Relaxed surfaces of Sr4Co3O10 (P21/c)

Miller indices refer to the conventional cell with roughly a = 6.8 Å, b = 12.4 Å, c = 5.4 Å, beta = 112.5°. A slab's termination, or an adsorbate's site, needn't be the most stable one. Unless it was free, the lattice is the bulk crystal's, which may come from another functional.

A (010) slab with H added as an adsorbate (6 Co, 1 H, 20 O and 8 Sr atoms, net moment 11 μB), relaxed in r2SCAN with the first 11 atoms held:
35
Lattice="5.402 0 0 -2.6238 6.2629 0 0 0 27.1897" pbc="T T F"
O -1.569 4.673 6.412
O 0.182 2.894 7.344
O 2.583 0.398 7.447
Co -0.185 4.599 7.362
Sr -0.027 0.441 7.52
Sr 2.677 2.981 8.111
O 1.224 4.911 8.632
O -1.27 5.009 9.036
Co 0.05 6.259 9.235
O 3.964 1.291 9.601
O 1.484 1.373 9.8
Sr 0.083 3.305 10.656
O 2.798 3.38 11.028
Sr 2.828 5.874 11.005
Co 2.799 1.586 11.133
O 0.198 5.864 11.096
O 4.434 1.579 12.122
O 1.74 1.531 12.572
Co 0.112 1.593 13.559
O 2.88 5.875 13.569
O 0.136 3.382 13.653
Sr 0.141 5.841 13.736
Sr 2.813 3.302 13.98
O 4.218 1.35 14.934
O 1.277 1.337 15.08
Co -2.576 6.238 15.442
O 1.533 4.952 15.729
O -1.322 4.987 15.836
Sr -0.012 3.02 16.579
Sr 2.717 0.502 17.118
O 0.01 0.343 17.316
Co 2.588 4.66 17.341
O 2.95 2.948 17.495
O 0.785 4.707 18.369
H 0.892 4.51 19.302

A (010) slab with H added as an adsorbate (6 Co, 1 H, 20 O and 8 Sr atoms, net moment 9 μB), relaxed in r2SCAN with the first 11 atoms held:
35
Lattice="5.402 0 0 -2.6238 6.2629 0 0 0 27.1897" pbc="T T F"
O -1.569 4.673 6.412
O 0.182 2.894 7.344
O 2.583 0.398 7.447
Co -0.185 4.599 7.362
Sr -0.027 0.441 7.52
Sr 2.677 2.981 8.111
O 1.224 4.911 8.632
O -1.27 5.009 9.036
Co 0.05 6.259 9.235
O 3.964 1.291 9.601
O 1.484 1.373 9.8
Sr 0.08 3.297 10.67
Sr 2.837 5.886 11.02
Co 2.797 1.581 11.13
O 2.796 3.385 11.063
O 0.202 5.859 11.095
O 4.412 1.564 12.15
O 1.709 1.505 12.548
Co 0.112 1.595 13.579
O 0.13 3.402 13.662
Sr 0.153 5.88 13.712
O 2.872 5.869 13.654
Sr 2.806 3.284 13.877
O 4.201 1.393 14.922
O 1.303 1.332 15.092
Co -0.007 0.028 15.498
O 1.428 5.024 15.777
O -1.537 4.872 16.061
Sr -0.069 3.028 16.489
Sr 2.665 0.449 17.127
Co 2.443 4.316 17.17
O 0.033 0.722 17.388
O 3.096 2.804 17.609
H 5.187 0.137 18.118
O 1.221 4.652 18.278

A (010) slab with H added as an adsorbate (6 Co, 1 H, 20 O and 8 Sr atoms, net moment 9 μB), relaxed in r2SCAN with the first 11 atoms held:
35
Lattice="5.402 0 0 -2.6238 6.2629 0 0 0 27.1897" pbc="T T F"
O -1.569 4.673 6.412
O 0.182 2.894 7.344
O 2.583 0.398 7.447
Co -0.185 4.599 7.362
Sr -0.027 0.441 7.52
Sr 2.677 2.981 8.111
O 1.224 4.911 8.632
O -1.27 5.009 9.036
Co 0.05 6.259 9.235
O 3.964 1.291 9.601
O 1.484 1.373 9.8
Sr 0.074 3.295 10.655
O 2.8 3.385 11.032
Sr 2.83 5.877 11.011
Co 2.796 1.59 11.13
O 0.195 5.86 11.097
O 4.422 1.567 12.14
O 1.722 1.546 12.562
Co 0.107 1.582 13.576
O 2.896 5.848 13.603
O 0.102 3.383 13.708
Sr 0.147 5.871 13.683
Sr 2.792 3.299 13.945
O 4.189 1.359 14.92
O 1.287 1.303 15.094
Co 2.748 6.246 15.469
O 1.408 4.966 15.725
O -1.496 4.882 16.171
Sr 0.026 2.994 16.525
Sr 2.679 0.405 17.08
O -0.131 0.458 17.299
Co 2.492 4.851 17.39
O 2.804 2.884 17.618
O 1.151 4.733 18.406
H 2.548 2.882 18.55

A (010) slab with H added as an adsorbate (6 Co, 1 H, 20 O and 8 Sr atoms, net moment 9 μB), relaxed in r2SCAN with the first 11 atoms held:
35
Lattice="5.402 0 0 -2.6238 6.2629 0 0 0 27.1897" pbc="T T F"
O -1.569 4.673 6.412
O 0.182 2.894 7.344
O 2.583 0.398 7.447
Co -0.185 4.599 7.362
Sr -0.027 0.441 7.52
Sr 2.677 2.981 8.111
O 1.224 4.911 8.632
O -1.27 5.009 9.036
Co 0.05 6.259 9.235
O 3.964 1.291 9.601
O 1.484 1.373 9.8
Sr 0.077 3.297 10.66
O 2.801 3.383 11.031
Sr 2.832 5.877 11.01
Co 2.796 1.59 11.131
O 0.197 5.861 11.097
O 4.424 1.568 12.141
O 1.727 1.54 12.564
Co 0.114 1.583 13.573
O 2.899 5.864 13.594
O 0.118 3.38 13.692
Sr 0.157 5.864 13.693
Sr 2.808 3.289 13.962
O 4.205 1.351 14.939
O 1.302 1.311 15.091
Co 2.791 6.228 15.456
O 1.453 4.95 15.714
O -1.394 4.916 16.008
Sr 0.037 3.006 16.499
Sr 2.736 0.486 17.062
O -0.047 0.302 17.335
Co 2.63 4.693 17.275
O 2.898 2.999 17.448
O 0.991 4.682 18.343
H 1.18 4.439 19.252

A (010) slab (6 Co, 20 O and 8 Sr atoms, net moment 10 μB), relaxed in r2SCAN with the first 11 atoms held:
34
Lattice="5.402 0 0 -2.6238 6.2629 0 0 0 27.1897" pbc="T T F"
O -1.569 4.673 6.412
O 0.182 2.894 7.344
O 2.583 0.398 7.447
Co -0.185 4.599 7.362
Sr -0.027 0.441 7.52
Sr 2.677 2.981 8.111
O 1.224 4.911 8.632
O -1.27 5.009 9.036
Co 0.05 6.259 9.235
O 3.964 1.291 9.601
O 1.484 1.373 9.8
Sr 0.079 3.3 10.653
O 2.807 3.382 11.007
Sr 2.828 5.868 11.002
Co 2.797 1.595 11.132
O 0.193 5.864 11.1
O 4.436 1.565 12.122
O 1.735 1.564 12.572
Co 0.096 1.595 13.562
O 2.893 5.864 13.594
O 0.106 3.382 13.687
Sr 0.126 5.868 13.693
Sr 2.779 3.3 14.038
O 4.184 1.373 14.893
O 1.263 1.291 15.093
Co 2.75 6.258 15.46
O 1.431 5.009 15.658
O -1.478 4.91 16.061
Sr -0.025 2.98 16.584
O -0.118 0.398 17.247
Sr 2.673 0.439 17.174
Co 2.515 4.597 17.331
O 2.886 2.894 17.353
O 1.131 4.672 18.281
